Relaxed structures from a DFT study of interstitial Cu at the intrinsic stacking fault on (111) in ZnSe (F-43m)

They can include metastable forms and reference structures, such as a clean host or a free molecule. Learned potentials proposed many of the starting structures, and made any amorphous part.

A guest at one site (CuSe96Zn96, charge +1), relaxed in r2SCAN:
193
Lattice="12.0207 -6.9402 0 0 13.8803 0 0 0 26.1967" pbc="T T T"
Se 10.021 -3.472 2.443
Se 0.004 -0.002 2.441
Se 4.011 -0.004 2.44
Se 8.018 -0.003 2.443
Se 2.007 3.467 2.442
Se 6.015 3.467 2.44
Se 10.02 3.469 2.439
Se 0.003 6.937 2.443
Se 4.01 6.937 2.441
Se 8.018 6.939 2.439
Se 2.006 10.406 2.439
Se 6.013 10.407 2.439
Zn 8.016 -4.629 3.25
Zn 4.012 2.31 3.248
Zn 6.016 5.782 3.246
Zn 10.021 5.781 3.25
Zn 0.002 9.251 3.25
Zn 4.01 9.25 3.25
Zn 2.007 12.719 3.246
Zn 6.015 -1.161 3.251
Zn 10.021 -1.16 3.253
Zn 0.003 2.311 3.251
Zn 8.019 2.311 3.251
Zn 2.007 5.781 3.251
Se 8.017 -4.627 5.706
Se 6.015 -1.161 5.708
Se 10.02 -1.159 5.71
Se 0.004 2.311 5.709
Se 4.012 2.31 5.706
Se 8.019 2.311 5.708
Se 2.007 5.781 5.709
Se 6.022 5.784 5.702
Se 10.023 5.782 5.706
Se 0.002 9.25 5.706
Se 4.01 9.248 5.706
Se 2.008 12.712 5.702
Zn 10.018 -5.785 6.512
Zn 8.018 -2.316 6.518
Zn 2.008 1.143 6.494
Zn 6.017 1.152 6.509
Zn 10.021 1.154 6.518
Zn 0.001 4.626 6.51
Zn 4.021 4.629 6.494
Zn 8.022 4.624 6.512
Zn 2.005 8.096 6.512
Zn 6.016 8.096 6.513
Zn 0.002 11.562 6.513
Zn 4.013 11.56 6.512
Se 8.02 -2.315 8.978
Se 2.009 1.123 8.961
Se 6.019 1.151 8.971
Se 10.021 1.151 8.978
Se 0.001 4.626 8.978
Se 4.039 4.638 8.961
Se 8.026 4.626 8.973
Se 2.001 8.099 8.974
Se 6.017 8.097 8.973
Se 10.014 8.097 8.974
Se 0.003 11.56 8.973
Se 4.013 11.555 8.973
Zn 2.032 3.453 9.622
Zn 6.018 -3.472 9.793
Zn 10.016 -3.476 9.797
Zn 4.027 -0.016 9.776
Zn 8.021 -0.005 9.795
Zn 6.034 3.46 9.776
Zn 10.023 3.463 9.793
Zn 0.004 6.944 9.797
Zn 8.013 6.936 9.792
Zn 12.006 6.931 9.773
Zn 4.007 6.956 9.773
Zn 2.006 10.412 9.792
Se 4.017 -0.015 12.247
Se 1.959 3.495 12.172
Se 6.028 3.468 12.247
Se 11.971 6.921 12.247
Se 3.998 6.991 12.247
Se 6.011 -3.465 12.258
Se 10.004 -3.463 12.264
Se 8.006 0.004 12.26
Se 12.007 0.007 12.264
Se 10.012 3.466 12.258
Se 8.004 6.939 12.258
Se 1.999 10.418 12.258
Zn 1.965 1.044 12.994
Zn 4.084 4.715 12.994
Zn 8.002 -2.304 13.092
Zn 11.983 -2.293 13.09
Zn 6.01 1.156 13.088
Zn 10.002 1.161 13.092
Zn 8.026 4.633 13.092
Zn 12.011 4.608 13.089
Zn 1.975 8.113 13.088
Zn 6.021 8.113 13.089
Zn 9.988 8.112 13.088
Zn 4.007 11.552 13.092
Cu 2.762 3.032 14.341
Se 9.986 -5.766 15.544
Se 8.005 -2.31 15.55
Se 6.015 1.153 15.546
Se 10.009 1.162 15.55
Se 8.018 4.628 15.55
Se 12.018 4.633 15.547
Se 1.972 8.114 15.544
Se 6.003 8.095 15.547
Se 4.008 11.561 15.549
Se 12.007 -2.306 15.566
Se 2.013 1.121 15.584
Se 4.042 4.635 15.584
Zn 9.992 -3.463 16.393
Zn 4.053 -0.026 16.403
Zn 8.02 -0.005 16.385
Zn 12.001 0.017 16.393
Zn 6.056 3.442 16.403
Zn 10.018 3.47 16.382
Zn 7.997 6.933 16.387
Zn 11.927 6.924 16.386
Zn 3.973 7.028 16.386
Zn 2 10.427 16.387
Zn 6.01 10.408 16.382
Zn 1.91 3.523 16.592
Se 10.013 -3.469 18.835
Se 0.003 0.001 18.823
Se 4.014 -0.009 18.84
Se 8.015 -0.001 18.829
Se 12.017 0.002 18.835
Se 6.021 3.467 18.84
Se 10.02 3.471 18.827
Se 4.006 6.936 18.823
Se 8.015 6.94 18.829
Se 2.004 10.408 18.828
Se 6.01 10.406 18.827
Se 2.006 3.468 18.949
Zn 11.984 -4.644 19.686
Zn 6.021 -1.166 19.661
Zn 10.014 -1.156 19.662
Zn 4.048 2.289 19.681
Zn 8.027 2.308 19.662
Zn 1.999 5.822 19.686
Zn 6.017 5.785 19.655
Zn 10.016 5.78 19.654
Zn -0.001 9.258 19.658
Zn 4.009 9.255 19.654
Zn 8.009 9.251 19.658
Zn 2.005 12.717 19.655
Se 12.016 -4.632 22.122
Se 2.003 -1.158 22.098
Se 6.015 -1.16 22.104
Se 10.018 -1.158 22.105
Se 4.015 2.308 22.119
Se 8.018 2.311 22.104
Se 2.005 5.789 22.122
Se 6.011 5.783 22.098
Se 10.018 5.783 22.098
Se 0.002 9.254 22.102
Se 4.007 9.252 22.098
Se 8.014 9.251 22.102
Zn 4.009 -2.315 22.919
Zn 8.016 -2.317 22.925
Zn 12.019 -2.313 22.928
Zn 2.006 1.151 22.927
Zn 6.021 1.15 22.931
Zn 10.022 1.156 22.925
Zn 4.013 4.627 22.927
Zn 8.015 4.625 22.919
Zn 2.004 8.105 22.931
Zn 6.01 8.096 22.921
Zn 10.01 8.091 22.931
Zn 0 11.566 22.921
Se 4.009 -2.315 25.367
Se 8.017 -2.316 25.372
Se 2.007 1.154 25.373
Se 6.016 1.153 25.376
Se 10.021 1.155 25.372
Se 0.002 4.625 25.375
Se 4.011 4.625 25.373
Se 8.016 4.625 25.367
Se 2.006 8.097 25.375
Se 6.012 8.095 25.369
Se 10.017 8.094 25.375
Se 0.002 11.566 25.369
Zn 10.019 -3.473 26.188
Zn 0.002 -0.002 26.186
Zn 4.011 -0.004 26.185
Zn 8.02 -0.004 26.188
Zn 2.007 3.468 26.186
Zn 6.015 3.467 26.185
Zn 10.019 3.469 26.184
Zn 0.003 6.939 26.188
Zn 4.009 6.939 26.186
Zn 8.014 6.937 26.185
Zn 2.006 10.411 26.185
Zn 6.012 10.408 26.184

A guest at one site (CuSe96Zn96, charge +1), relaxed in r2SCAN:
193
Lattice="12.0207 -6.9402 0 0 13.8803 0 0 0 26.1967" pbc="T T T"
Se 6.009 -3.471 2.439
Se 10.016 -3.47 2.439
Se 0 0 2.439
Se 4.006 0 2.439
Se 8.012 0 2.439
Se 12.019 0 2.439
Se 2.003 3.47 2.439
Se 6.01 3.47 2.439
Se 10.017 3.471 2.439
Se 4.006 6.939 2.438
Se 8.014 6.94 2.439
Se 2.003 10.41 2.439
Zn 8.013 -4.627 3.246
Zn 2.003 -1.157 3.246
Zn 6.01 -1.157 3.246
Zn 10.015 -1.156 3.246
Zn -0.001 2.314 3.246
Zn 4.006 2.313 3.245
Zn 8.014 2.314 3.246
Zn 2.002 5.784 3.246
Zn 6.01 5.784 3.246
Zn 10.018 5.784 3.246
Zn -0.001 9.253 3.246
Zn 4.006 9.252 3.246
Se 8.013 -4.627 5.705
Se 12.019 -4.626 5.706
Se 6.01 -1.158 5.706
Se 10.013 -1.155 5.705
Se 4.006 2.313 5.705
Se 8.015 2.314 5.706
Se 2.002 5.784 5.706
Se 6.011 5.784 5.706
Se 10.02 5.785 5.705
Se 4.006 9.249 5.705
Se -0.001 9.253 5.705
Se 2.003 12.722 5.706
Zn 10.015 -5.782 6.511
Zn 8.013 -2.316 6.511
Zn 12.016 -2.311 6.503
Zn 2.002 1.156 6.502
Zn 6.011 1.156 6.502
Zn 10.018 1.158 6.511
Zn 4.006 4.628 6.502
Zn 8.017 4.629 6.503
Zn 2.001 8.098 6.511
Zn 6.012 8.098 6.511
Zn 0 11.565 6.511
Zn 4.006 11.563 6.503
Se 10.015 -5.781 8.975
Se 8.012 -2.317 8.975
Se 12.009 -2.307 8.968
Se 2.001 1.155 8.971
Se 6.012 1.155 8.971
Se 10.019 1.159 8.975
Se 4.006 4.629 8.971
Se 8.024 4.633 8.968
Se 1.999 8.097 8.975
Se 6.013 8.097 8.975
Se 0.001 11.564 8.975
Se 4.006 11.554 8.968
Zn 4.006 -0.015 9.741
Zn 1.99 3.478 9.741
Zn 6.023 3.478 9.741
Zn 10.015 -3.47 9.789
Zn 8.018 -0.003 9.772
Zn 12.019 0.001 9.789
Zn 10.019 3.47 9.789
Zn 4.006 6.946 9.772
Zn 8.014 6.942 9.789
Zn 12.015 6.937 9.772
Zn 2.002 10.408 9.789
Zn 6.011 10.409 9.789
Se 4.006 -0.063 12.235
Se 8.057 -0.025 12.244
Se 1.949 3.501 12.235
Se 6.064 3.501 12.235
Se 11.977 6.915 12.244
Se 4.006 6.99 12.244
Se 6.017 -3.467 12.26
Se 10.016 -3.478 12.26
Se 10.018 3.462 12.26
Se 0.006 6.945 12.26
Se 8.007 6.945 12.26
Se 1.995 10.413 12.26
Cu 4.006 2.313 12.416
Zn 8.017 -2.328 13.11
Zn 1.886 1.089 13.136
Zn 6.126 1.089 13.136
Zn 10.031 1.16 13.11
Zn 12.016 4.612 13.11
Zn 4.006 4.761 13.136
Zn 1.992 8.107 13.11
Zn 6.02 8.108 13.11
Zn 10.002 8.1 13.11
Zn 11.918 -2.255 13.168
Zn 8.115 4.685 13.168
Zn 4.006 11.449 13.168
Se 10.016 -5.783 15.558
Se 8.013 -2.314 15.558
Se 12.014 -2.31 15.586
Se 1.994 1.152 15.564
Se 6.019 1.151 15.564
Se 10.017 1.157 15.558
Se 4.006 4.637 15.564
Se 8.019 4.63 15.586
Se 2.002 8.097 15.558
Se 6.01 8.097 15.558
Se -0.001 11.566 15.558
Se 4.006 11.56 15.586
Zn 6.021 -3.477 16.4
Zn 10.005 -3.477 16.4
Zn 4.006 0 16.387
Zn 8.027 -0.008 16.4
Zn 2.003 3.47 16.387
Zn 6.01 3.47 16.387
Zn 10.028 3.464 16.4
Zn 12.006 6.932 16.4
Zn -0.001 6.953 16.4
Zn 4.006 6.956 16.4
Zn 8.013 6.953 16.4
Zn 1.992 10.403 16.4
Se 6.011 -3.472 18.838
Se 10.015 -3.471 18.838
Se 4.006 0.001 18.827
Se 8.014 -0.001 18.837
Se 2.004 3.469 18.827
Se 6.009 3.469 18.827
Se 10.018 3.469 18.838
Se -0.001 6.942 18.838
Se 4.006 6.941 18.837
Se 8.014 6.942 18.838
Se 12.019 6.94 18.837
Se 2.001 10.409 18.838
Zn 8.013 -4.627 19.665
Zn 2.003 -1.157 19.656
Zn 6.009 -1.157 19.656
Zn 10.017 -1.157 19.66
Zn -0.001 2.314 19.656
Zn 4.006 2.313 19.654
Zn 8.013 2.314 19.656
Zn 2.002 5.783 19.656
Zn 6.01 5.783 19.656
Zn 10.016 5.783 19.66
Zn -0.001 9.253 19.665
Zn 4.006 9.254 19.66
Se 8.013 -4.627 22.107
Se 2.004 -1.156 22.1
Se 6.009 -1.156 22.1
Se 10.016 -1.157 22.104
Se 0 2.314 22.1
Se 4.006 2.313 22.098
Se 8.012 2.314 22.1
Se 2.003 5.782 22.1
Se 6.01 5.782 22.1
Se 10.017 5.784 22.104
Se -0.001 9.253 22.107
Se 4.006 9.253 22.104
Zn 10.018 -5.783 22.92
Zn 4.006 -2.314 22.92
Zn 8.012 -2.312 22.92
Zn 2.003 1.157 22.918
Zn 6.009 1.157 22.918
Zn 10.015 1.157 22.92
Zn -0.001 4.627 22.92
Zn 4.006 4.626 22.918
Zn 8.013 4.627 22.92
Zn 2.003 8.095 22.92
Zn 6.009 8.095 22.92
Zn 0.001 11.568 22.92
Se 10.017 -5.783 25.369
Se 4.006 -2.314 25.369
Se 8.012 -2.313 25.369
Se 2.003 1.157 25.368
Se 6.009 1.157 25.368
Se 10.016 1.157 25.369
Se -0.001 4.627 25.369
Se 4.006 4.626 25.367
Se 8.013 4.627 25.369
Se 2.003 8.096 25.369
Se 6.01 8.096 25.369
Se 0 11.567 25.369
Zn 6.009 -3.471 26.181
Zn 10.016 -3.47 26.181
Zn 0 0 26.181
Zn 4.006 0 26.181
Zn 8.012 0 26.181
Zn 2.003 3.47 26.181
Zn 6.01 3.47 26.181
Zn 10.017 3.47 26.181
Zn -0.001 6.94 26.181
Zn 4.006 6.939 26.181
Zn 8.014 6.94 26.181
Zn 2.003 10.41 26.181

A guest at one site (CuSe96Zn96, charge +1), relaxed in r2SCAN:
193
Lattice="12.0207 -6.9402 0 0 13.8803 0 0 0 26.1967" pbc="T T T"
Se 6.005 -3.468 2.432
Se 10.01 -3.467 2.432
Se 4.001 -0.013 2.429
Se 8.011 0.001 2.432
Se 12.014 0.004 2.432
Se 1.984 3.481 2.429
Se 6.019 3.481 2.429
Se 10.013 3.473 2.432
Se 4.001 6.947 2.432
Se 8.009 6.944 2.432
Se 12.012 6.941 2.432
Se 1.997 10.412 2.432
Zn 4.001 2.316 3.108
Zn 8.008 -4.624 3.243
Zn 12.005 -4.631 3.239
Zn 6.016 -1.159 3.239
Zn 10.015 -1.156 3.242
Zn 8.018 2.31 3.239
Zn 12.015 2.316 3.243
Zn 1.999 5.798 3.239
Zn 6.004 5.798 3.239
Zn 10.009 5.785 3.242
Zn 4.001 9.26 3.242
Zn 1.987 12.721 3.239
Se 8.008 -4.624 5.704
Se 12.005 -4.617 5.703
Se 6.004 -1.166 5.703
Se 10.012 -1.154 5.703
Se 4.001 2.316 5.666
Se 8.019 2.323 5.703
Se 12.015 2.316 5.704
Se 1.987 5.792 5.703
Se 6.015 5.792 5.703
Se 10.011 5.786 5.703
Se 4.001 9.257 5.703
Se 1.998 12.714 5.703
Zn 8.016 -2.314 6.516
Zn 12.009 -2.307 6.523
Zn 1.953 1.134 6.487
Zn 6.049 1.134 6.487
Zn 10.018 1.154 6.516
Zn 8.014 4.633 6.523
Zn 12.007 4.626 6.516
Zn 4.001 4.681 6.488
Zn 1.999 8.108 6.516
Zn 6.004 8.108 6.516
Zn 10.005 8.095 6.516
Zn 4.001 11.563 6.523
Cu 4.002 2.317 8.145
Se 10.002 -5.774 8.975
Se 8.008 -2.322 8.975
Se 12.004 -2.304 8.978
Se 1.971 1.144 8.993
Se 6.032 1.144 8.993
Se 10.021 1.166 8.975
Se 8.019 4.636 8.977
Se 12.016 4.618 8.975
Se 4.001 4.661 8.994
Se 1.988 8.105 8.975
Se 6.015 8.105 8.975
Se 4.001 11.557 8.977
Zn 6.007 -3.466 9.823
Zn 10.011 -3.469 9.823
Zn 4.001 -0.049 9.849
Zn 12.017 0.004 9.823
Zn 1.953 3.499 9.849
Zn 6.05 3.499 9.849
Zn 10.012 3.471 9.823
Zn 8.007 6.945 9.823
Zn 1.996 10.414 9.823
Zn 8.109 -0.055 9.855
Zn 11.915 6.885 9.854
Zn 4.001 7.059 9.855
Se 6.005 -3.467 12.271
Se 10.012 -3.468 12.271
Se 4.001 0.001 12.28
Se 8.01 0.002 12.282
Se 12.016 0.003 12.271
Se 1.996 3.474 12.28
Se 6.006 3.474 12.28
Se 10.011 3.473 12.271
Se 4.001 6.946 12.282
Se 8.008 6.943 12.271
Se 12.013 6.942 12.282
Se 1.998 10.414 12.271
Zn 10.005 -5.777 13.11
Zn 8.009 -2.318 13.11
Zn 12.008 -2.306 13.111
Zn 1.998 1.16 13.108
Zn 6.004 1.16 13.108
Zn 10.018 1.163 13.11
Zn 4.001 4.629 13.108
Zn 8.016 4.634 13.111
Zn 12.015 4.622 13.11
Zn 1.992 8.104 13.11
Zn 6.011 8.104 13.11
Zn 4.001 11.561 13.111
Se 10.011 -5.78 15.556
Se 4.001 -2.311 15.557
Se 8.008 -2.311 15.557
Se 12.014 -2.31 15.557
Se 1.997 1.159 15.554
Se 6.005 1.159 15.553
Se 10.012 1.16 15.556
Se 4.001 4.63 15.554
Se 8.009 4.63 15.557
Se 12.015 4.629 15.556
Se 1.997 8.1 15.556
Se 6.005 8.1 15.556
Zn 6.005 -3.467 16.38
Zn 10.011 -3.467 16.38
Zn 4.001 0.002 16.378
Zn 8.009 0.002 16.378
Zn 12.015 0.003 16.38
Zn 1.997 3.473 16.378
Zn 6.005 3.473 16.378
Zn 10.012 3.473 16.38
Zn 4.001 6.944 16.378
Zn 8.008 6.943 16.38
Zn 12.014 6.943 16.378
Zn 1.998 10.413 16.38
Se 12.015 -6.937 18.824
Se 6.005 -3.467 18.826
Se 10.011 -3.467 18.826
Se 4.001 0.003 18.824
Se 8.008 0.003 18.824
Se 12.015 0.003 18.826
Se 1.998 3.473 18.824
Se 6.004 3.473 18.824
Se 10.012 3.473 18.826
Se 4.001 6.943 18.824
Se 8.008 6.943 18.826
Se 1.998 10.413 18.826
Zn 8.008 -4.624 19.642
Zn 12.015 -4.624 19.641
Zn 1.998 -1.154 19.641
Zn 6.005 -1.154 19.641
Zn 10.011 -1.153 19.641
Zn 4.001 2.316 19.64
Zn 8.008 2.316 19.641
Zn 12.015 2.316 19.642
Zn 1.998 5.786 19.641
Zn 6.005 5.786 19.641
Zn 10.012 5.787 19.641
Zn 4.001 9.256 19.641
Se 8.008 -4.624 22.093
Se 12.015 -4.624 22.092
Se 1.998 -1.154 22.092
Se 6.005 -1.154 22.092
Se 10.011 -1.153 22.092
Se 4.001 2.316 22.093
Se 8.008 2.316 22.092
Se 12.015 2.316 22.093
Se 1.998 5.786 22.092
Se 6.005 5.786 22.092
Se 10.013 5.787 22.092
Se 4.001 9.255 22.092
Zn 10.012 -5.78 22.904
Zn 4.001 -2.311 22.901
Zn 8.008 -2.31 22.904
Zn 12.014 -2.31 22.901
Zn 1.998 1.16 22.903
Zn 6.005 1.16 22.903
Zn 10.012 1.16 22.904
Zn 4.001 4.63 22.903
Zn 8.009 4.63 22.901
Zn 12.015 4.63 22.904
Zn 1.998 8.1 22.904
Zn 6.005 8.1 22.904
Se 10.012 -5.78 25.361
Se 8.008 -2.31 25.361
Se 12.012 -2.308 25.358
Se 1.998 1.16 25.361
Se 6.005 1.16 25.361
Se 10.011 1.16 25.361
Se 4.001 4.63 25.361
Se 8.012 4.632 25.358
Se 12.015 4.63 25.361
Se 1.998 8.1 25.361
Se 6.005 8.1 25.361
Se 4.001 11.566 25.358
Zn 6.006 -3.468 26.168
Zn 10.01 -3.468 26.168
Zn 4.001 -0.003 26.158
Zn 8.009 0.002 26.167
Zn 12.015 0.004 26.168
Zn 1.993 3.476 26.158
Zn 6.01 3.476 26.158
Zn 10.013 3.473 26.168
Zn 4.001 6.945 26.167
Zn 8.008 6.945 26.168
Zn 12.014 6.942 26.167
Zn 1.997 10.412 26.168

A guest at one site (CuSe96Zn96, charge +1), relaxed in r2SCAN:
193
Lattice="12.0207 -6.9402 0 0 13.8803 0 0 0 26.1967" pbc="T T T"
Se 6.009 -3.47 2.445
Se 10.016 -3.47 2.445
Se 0 0 2.443
Se 4.006 0.001 2.443
Se 8.012 0 2.443
Se 2.003 3.47 2.443
Se 6.009 3.47 2.443
Se 10.016 3.47 2.445
Se -0.001 6.94 2.445
Se 4.006 6.939 2.443
Se 8.013 6.94 2.445
Se 2.003 10.41 2.445
Zn 8.013 -4.627 3.256
Zn 2.003 -1.157 3.256
Zn 6.009 -1.157 3.256
Zn 10.016 -1.156 3.256
Zn -0.001 2.314 3.256
Zn 4.006 2.313 3.257
Zn 8.013 2.314 3.256
Zn 2.003 5.783 3.256
Zn 6.01 5.783 3.256
Zn 10.017 5.784 3.256
Zn -0.001 9.253 3.256
Zn 4.006 9.253 3.256
Se 8.013 -4.627 5.71
Se 2.003 -1.157 5.711
Se 6.009 -1.157 5.711
Se 10.016 -1.157 5.71
Se -0.001 2.314 5.711
Se 4.006 2.313 5.712
Se 8.013 2.314 5.711
Se 2.002 5.783 5.711
Se 6.01 5.783 5.711
Se 10.017 5.784 5.71
Se -0.001 9.253 5.71
Se 4.006 9.253 5.71
Zn 10.016 -5.783 6.517
Zn 8.013 -2.314 6.517
Zn 12.019 -2.313 6.518
Zn 2.002 1.156 6.517
Zn 6.01 1.156 6.517
Zn 10.017 1.157 6.517
Zn 4.006 4.627 6.517
Zn 8.014 4.627 6.518
Zn 2.002 8.097 6.517
Zn 6.01 8.097 6.517
Zn -0.001 11.566 6.517
Zn 4.006 11.566 6.518
Se 10.015 -5.783 8.976
Se 8.013 -2.315 8.976
Se 12.018 -2.312 8.978
Se 2.002 1.156 8.977
Se 6.011 1.156 8.977
Se 10.018 1.157 8.976
Se 4.006 4.628 8.977
Se 8.015 4.628 8.978
Se 2.001 8.098 8.976
Se 6.011 8.098 8.976
Se -0.001 11.565 8.976
Se 4.006 11.564 8.978
Zn 6.011 -3.471 9.788
Zn 10.015 -3.471 9.788
Zn 4.006 -0.002 9.78
Zn 8.017 -0.002 9.779
Zn 2.001 3.471 9.78
Zn 6.011 3.471 9.78
Zn 10.018 3.469 9.788
Zn -0.001 6.942 9.788
Zn 4.006 6.944 9.779
Zn 8.013 6.942 9.788
Zn 12.016 6.938 9.779
Zn 2.001 10.41 9.788
Se 6.013 -3.471 12.257
Se 10.014 -3.473 12.257
Se 4.006 -0.002 12.254
Se 8.024 -0.006 12.25
Se 2.001 3.471 12.254
Se 6.012 3.471 12.254
Se 10.019 3.467 12.257
Se 0 6.944 12.257
Se 8.012 6.944 12.257
Se 12.009 6.934 12.25
Se 4.006 6.953 12.25
Se 1.999 10.41 12.257
Zn 1.989 1.149 13.027
Zn 6.023 1.149 13.027
Zn 4.006 4.642 13.027
Zn 8.014 -2.315 13.073
Zn 12.015 -2.311 13.055
Zn 10.018 1.156 13.073
Zn 8.018 4.63 13.055
Zn 12.019 4.625 13.073
Zn 2.002 8.098 13.073
Zn 6.01 8.098 13.073
Zn 10.015 8.097 13.073
Zn 4.006 11.561 13.055
Se 10.016 -5.776 15.544
Se 8.006 -2.318 15.544
Se 11.977 -2.289 15.526
Se 1.948 1.125 15.52
Se 6.064 1.125 15.52
Se 10.017 1.165 15.544
Se 4.006 4.69 15.52
Se 8.055 4.651 15.526
Se 1.995 8.093 15.544
Se 6.017 8.094 15.544
Se 4.006 11.518 15.526
Se 0.006 11.562 15.544
Cu 4.006 2.313 15.677
Zn 10.002 -3.473 16.387
Zn 4.006 -0.133 16.414
Zn 8.116 -0.06 16.449
Zn 12.016 0.013 16.387
Zn 1.887 3.537 16.414
Zn 6.124 3.537 16.414
Zn 10.03 3.467 16.387
Zn 11.917 6.881 16.449
Zn 8.017 6.954 16.387
Zn 4.006 7.059 16.449
Zn 1.993 10.4 16.387
Zn 6.019 10.4 16.387
Se 10.012 -3.467 18.83
Se 4.006 -0.01 18.838
Se 12.015 0.002 18.83
Se 1.994 3.475 18.838
Se 6.018 3.475 18.838
Se 10.021 3.473 18.83
Se 8.018 6.943 18.83
Se 2.003 10.404 18.83
Se 6.009 10.404 18.83
Se 0 0.001 18.862
Se 8.012 0.001 18.862
Se 4.006 6.938 18.862
Zn 4.006 2.313 19.647
Zn 8.013 -4.627 19.664
Zn 12.005 -4.617 19.67
Zn 6.009 -1.174 19.67
Zn 10.023 -1.161 19.673
Zn 8.028 2.323 19.67
Zn 1.987 5.792 19.67
Zn 6.025 5.792 19.67
Zn 10.009 5.779 19.673
Zn -0.001 9.254 19.664
Zn 4.006 9.262 19.673
Zn 2.003 12.706 19.67
Se 8.013 -4.627 22.105
Se 12.019 -4.625 22.108
Se 6.008 -1.158 22.109
Se 10.017 -1.157 22.111
Se 4.006 2.313 22.09
Se 8.014 2.315 22.109
Se 2.001 5.783 22.108
Se 6.011 5.783 22.108
Se 10.015 5.783 22.111
Se -0.001 9.253 22.105
Se 4.006 9.255 22.111
Se 2.003 12.722 22.108
Zn 10.015 -5.783 22.931
Zn 4.006 -2.314 22.935
Zn 8.013 -2.315 22.931
Zn 12.019 -2.313 22.935
Zn 2.004 1.157 22.924
Zn 6.008 1.157 22.924
Zn 10.018 1.157 22.931
Zn 4.006 4.625 22.924
Zn 8.013 4.627 22.935
Zn 2.001 8.098 22.931
Zn 6.011 8.098 22.931
Zn -0.001 11.565 22.931
Se 10.016 -5.783 25.375
Se 4.006 -2.313 25.377
Se 8.012 -2.314 25.375
Se 2.004 1.157 25.369
Se 6.008 1.157 25.369
Se 10.016 1.157 25.375
Se -0.001 4.627 25.377
Se 4.006 4.625 25.369
Se 8.013 4.627 25.377
Se 2.002 8.096 25.375
Se 6.01 8.096 25.375
Se 0 11.567 25.375
Zn 6.01 -3.471 26.193
Zn 10.016 -3.47 26.193
Zn 0 0.001 26.19
Zn 4.006 0.001 26.191
Zn 8.012 0.001 26.19
Zn 2.004 3.469 26.191
Zn 6.008 3.469 26.191
Zn 10.017 3.47 26.193
Zn -0.001 6.941 26.193
Zn 4.006 6.939 26.19
Zn 8.013 6.941 26.193
Zn 2.002 10.41 26.193
